Relaxed structures from a DFT study of one Ni atom on free-standing pristine monolayer 1H-WSe2

They can include metastable forms and reference structures, such as a clean host or a free molecule. Learned potentials proposed many of the starting structures, and made any amorphous part.

A slab (NiSe54W27, net moment 2 μB), relaxed in r2SCAN+rVV10:
82
Lattice="14.8463 8.5715 0 -14.8463 8.5715 0 0 0 17" pbc="T T F"
Se -8.25 6.666 6.348
Se -4.949 6.667 6.348
Se 1.647 6.667 6.348
Se 4.948 6.665 6.348
Se -6.6 9.525 6.348
Se 3.299 9.525 6.348
Se 1.644 0.95 6.373
Se -3.3 3.802 6.364
Se -0.002 3.802 6.364
Se 3.298 3.805 6.356
Se 6.602 3.812 6.353
Se -11.555 6.67 6.364
Se -1.651 6.662 6.353
Se 8.254 6.67 6.364
Se 11.562 6.676 6.415
Se -9.903 9.526 6.355
Se -3.296 9.526 6.355
Se -0.005 9.526 6.355
Se 6.601 9.526 6.355
Se 9.901 9.522 6.373
Se 13.196 9.505 6.415
Se -4.944 12.386 6.364
Se -1.651 12.386 6.373
Se 1.643 12.385 6.364
Se 4.943 12.384 6.353
Se 8.247 12.377 6.355
Se -0.017 15.247 6.415
W 0.017 1.912 8.048
W 3.299 1.905 8.031
W -8.25 4.763 8.017
W -4.954 4.768 8.019
W -1.651 4.763 8.027
W 1.652 4.768 8.019
W 4.949 4.763 8.017
W 8.246 4.762 8.027
W -13.183 7.632 8.048
W -9.892 7.62 8.019
W -6.6 7.619 8.013
W -3.3 7.618 8.017
W -0.001 7.618 8.017
W 3.298 7.619 8.013
W 6.59 7.62 8.019
W 9.881 7.632 8.048
W -8.248 10.477 8.017
W -4.953 10.47 8.019
W -1.651 10.475 8.03
W 1.652 10.47 8.019
W 4.947 10.477 8.017
W 8.246 10.477 8.031
W 11.528 10.483 8.048
W -3.297 13.314 8.047
W -0.004 13.314 8.047
W 3.299 13.333 8.027
W 13.196 7.619 8.088
Se 1.661 0.96 9.715
Se -6.604 3.817 9.687
Se -3.312 3.833 9.696
Se 0.011 3.833 9.696
Se 3.302 3.816 9.687
Se 6.593 3.807 9.686
Se -11.522 6.666 9.695
Se -8.243 6.667 9.683
Se -4.953 6.672 9.682
Se -1.651 6.672 9.686
Se 1.651 6.672 9.682
Se 4.942 6.667 9.683
Se 8.221 6.666 9.696
Se -9.891 9.524 9.687
Se -6.603 9.519 9.682
Se -3.304 9.517 9.687
Se 0.003 9.517 9.687
Se 3.301 9.519 9.682
Se 6.589 9.524 9.687
Se 9.883 9.532 9.715
Se -4.964 12.359 9.695
Se -1.651 12.366 9.715
Se 1.663 12.359 9.695
Se 4.952 12.379 9.686
Se -1.651 1.072 9.775
Se 11.442 6.607 9.775
Se 0.103 15.177 9.775
Ni -1.649 16.189 10.652

A slab (NiSe54W27), relaxed in r2SCAN+rVV10:
82
Lattice="14.8463 8.5715 0 -14.8463 8.5715 0 0 0 17" pbc="T T F"
Se -6.58 9.511 6.349
Se -3.279 9.512 6.349
Se 3.317 9.512 6.349
Se 6.618 9.511 6.349
Se -4.93 12.371 6.349
Se 4.968 12.371 6.349
Se -1.614 0.95 6.414
Se -6.575 3.8 6.356
Se -3.276 3.796 6.373
Se 0.019 3.779 6.415
Se 3.314 3.796 6.373
Se -1.63 6.648 6.364
Se 1.668 6.648 6.365
Se -11.534 6.66 6.365
Se -8.233 6.657 6.354
Se -4.93 6.65 6.356
Se 4.968 6.651 6.356
Se 8.271 6.657 6.354
Se -13.194 9.522 6.414
Se -9.885 9.515 6.364
Se 0.019 9.508 6.354
Se 9.923 9.515 6.364
Se -8.233 12.372 6.356
Se -1.627 12.372 6.356
Se 1.665 12.372 6.356
Se -3.274 15.231 6.364
Se 0.019 15.231 6.373
W -3.296 1.905 8.048
W -8.23 4.75 8.018
W -4.931 4.751 8.031
W -1.649 4.757 8.048
W 1.687 4.757 8.048
W 4.969 4.751 8.031
W -9.877 7.607 8.028
W -6.58 7.608 8.018
W -3.284 7.613 8.02
W 0.019 7.609 8.028
W 3.322 7.613 8.02
W 6.618 7.608 8.018
W 9.915 7.607 8.028
W -11.513 10.477 8.048
W -8.222 10.465 8.02
W -4.93 10.465 8.014
W -1.631 10.464 8.018
W 1.669 10.464 8.018
W 4.968 10.465 8.014
W 8.26 10.465 8.019
W -6.578 13.322 8.018
W -3.283 13.316 8.02
W 0.019 13.321 8.031
W 3.321 13.316 8.02
W -1.628 16.16 8.048
W 1.666 16.16 8.048
W 0.019 1.893 8.087
Se -3.293 3.805 9.715
Se 3.331 3.805 9.715
Se -8.225 6.653 9.686
Se -4.934 6.662 9.688
Se -1.642 6.678 9.696
Se 1.681 6.678 9.696
Se 4.972 6.662 9.688
Se 8.263 6.653 9.686
Se -9.852 9.511 9.696
Se -6.573 9.512 9.683
Se -3.283 9.517 9.683
Se 0.019 9.517 9.686
Se 3.321 9.518 9.683
Se 6.611 9.512 9.683
Se 9.89 9.511 9.696
Se -8.221 12.369 9.688
Se -4.933 12.364 9.683
Se -1.634 12.363 9.688
Se 1.672 12.363 9.688
Se 4.971 12.364 9.683
Se 8.259 12.369 9.688
Se -3.295 15.205 9.696
Se 0.019 15.212 9.715
Se 3.333 15.205 9.696
Se 0.019 3.918 9.775
Se -13.073 9.452 9.775
Se 13.112 9.453 9.774
Ni 0.019 1.893 10.651

A slab (NiSe54W27, net moment 2 μB), relaxed in r2SCAN+rVV10:
82
Lattice="14.8463 8.5715 0 -14.8463 8.5715 0 0 0 17" pbc="T T F"
Se -6.59 3.804 6.727
Se -0.001 3.848 6.737
Se 6.588 3.804 6.727
Se -11.515 6.648 6.738
Se 11.513 6.648 6.737
Se -8.245 6.665 6.736
Se -4.945 6.664 6.715
Se -1.651 6.671 6.735
Se 1.649 6.672 6.735
Se 4.943 6.664 6.715
Se 8.243 6.665 6.736
Se -6.604 9.521 6.715
Se -3.3 9.529 6.715
Se -0.001 9.535 6.727
Se 3.298 9.529 6.715
Se 6.602 9.521 6.715
Se -4.954 12.378 6.735
Se 4.952 12.379 6.735
Se -3.287 3.798 6.765
Se 3.285 3.798 6.764
Se -9.915 9.518 6.765
Se 9.913 9.518 6.765
Se -1.648 12.398 6.764
Se 1.646 12.398 6.764
Se -1.627 0.938 6.938
Se 1.625 0.938 6.938
Se -0.001 15.266 6.938
W -8.234 4.753 8.395
W -4.95 4.775 8.398
W -1.64 4.791 8.43
W 1.638 4.792 8.43
W 4.948 4.775 8.398
W 8.232 4.753 8.395
W -9.879 7.596 8.431
W -6.586 7.62 8.386
W -3.308 7.631 8.385
W -0.001 7.636 8.395
W 3.306 7.631 8.386
W 6.583 7.62 8.386
W 9.876 7.596 8.431
W -8.238 10.47 8.398
W -4.956 10.464 8.386
W -1.662 10.47 8.397
W 1.66 10.47 8.398
W 4.954 10.464 8.386
W 8.236 10.47 8.398
W -3.331 13.327 8.43
W 3.329 13.328 8.431
W -3.347 1.931 8.462
W 3.345 1.932 8.462
W -0.001 13.279 8.462
W -0.001 2.124 8.558
W -13.009 7.51 8.558
W 13.006 7.509 8.558
Ni -0.002 0.001 9.476
Se -6.595 3.807 10.062
Se 6.593 3.807 10.062
Se -3.324 3.862 10.092
Se 3.321 3.862 10.092
Se -8.202 6.653 10.067
Se -4.947 6.679 10.058
Se -1.662 6.715 10.067
Se 1.66 6.715 10.067
Se 4.945 6.679 10.058
Se 8.2 6.653 10.067
Se -9.842 9.518 10.092
Se -6.591 9.515 10.058
Se -3.312 9.52 10.058
Se -0.001 9.529 10.062
Se 3.31 9.52 10.058
Se 6.588 9.515 10.059
Se 9.84 9.518 10.092
Se -4.986 12.347 10.067
Se -1.684 12.334 10.092
Se 1.682 12.335 10.092
Se 4.983 12.347 10.067
Se -0.001 3.975 10.188
Se -11.406 6.584 10.189
Se 11.403 6.584 10.188
Se -1.826 1.054 10.285
Se 1.823 1.054 10.284
Se -0.001 15.036 10.283

A slab (NiSe54W27, net moment 2 μB), relaxed in r2SCAN+rVV10:
82
Lattice="14.8463 8.5715 0 -14.8463 8.5715 0 0 0 17" pbc="T T F"
Se -1.826 1.054 6.716
Se 1.824 1.054 6.716
Se -0.001 15.036 6.716
Se -0.001 3.975 6.811
Se -11.405 6.584 6.812
Se 11.403 6.584 6.811
Se -6.595 3.807 6.938
Se 6.593 3.807 6.938
Se -3.324 3.862 6.908
Se 3.321 3.862 6.908
Se -8.201 6.653 6.933
Se -4.947 6.679 6.941
Se -1.662 6.715 6.933
Se 1.66 6.715 6.933
Se 4.944 6.679 6.941
Se 8.199 6.653 6.933
Se -9.842 9.518 6.908
Se -6.591 9.515 6.941
Se -3.312 9.521 6.941
Se -0.001 9.529 6.938
Se 3.31 9.521 6.941
Se 6.588 9.515 6.941
Se 9.84 9.518 6.908
Se -4.986 12.347 6.933
Se -1.684 12.335 6.908
Se 1.682 12.335 6.908
Se 4.984 12.347 6.933
Ni -0.001 0 7.523
W -0.002 2.124 8.441
W -13.008 7.509 8.442
W 13.006 7.51 8.441
W -3.347 1.932 8.538
W 3.345 1.932 8.538
W -0.001 13.279 8.538
W -8.234 4.753 8.604
W -4.95 4.775 8.602
W -1.641 4.792 8.569
W 1.638 4.792 8.569
W 4.947 4.775 8.602
W 8.232 4.753 8.604
W -9.878 7.595 8.569
W -6.585 7.62 8.614
W -3.308 7.631 8.614
W -0.001 7.636 8.604
W 3.306 7.631 8.614
W 6.583 7.62 8.614
W 9.875 7.595 8.569
W -8.238 10.47 8.602
W -4.956 10.464 8.614
W -1.662 10.47 8.602
W 1.66 10.47 8.602
W 4.954 10.464 8.614
W 8.236 10.47 8.602
W -3.331 13.327 8.569
W 3.329 13.327 8.57
Se -1.627 0.939 10.062
Se 1.624 0.939 10.062
Se -0.001 15.266 10.062
Se -3.287 3.799 10.235
Se 3.284 3.798 10.235
Se -9.915 9.518 10.235
Se 9.913 9.518 10.235
Se -1.648 12.398 10.235
Se 1.646 12.398 10.235
Se -6.59 3.804 10.272
Se -0.001 3.849 10.262
Se 6.588 3.804 10.272
Se -11.514 6.647 10.263
Se 11.512 6.647 10.262
Se -8.244 6.664 10.264
Se -4.945 6.664 10.284
Se -1.651 6.672 10.264
Se 1.649 6.672 10.264
Se 4.943 6.664 10.284
Se 8.242 6.664 10.264
Se -6.604 9.521 10.284
Se -3.3 9.529 10.284
Se -0.001 9.535 10.272
Se 3.298 9.529 10.284
Se 6.602 9.521 10.284
Se -4.954 12.378 10.264
Se 4.952 12.378 10.264
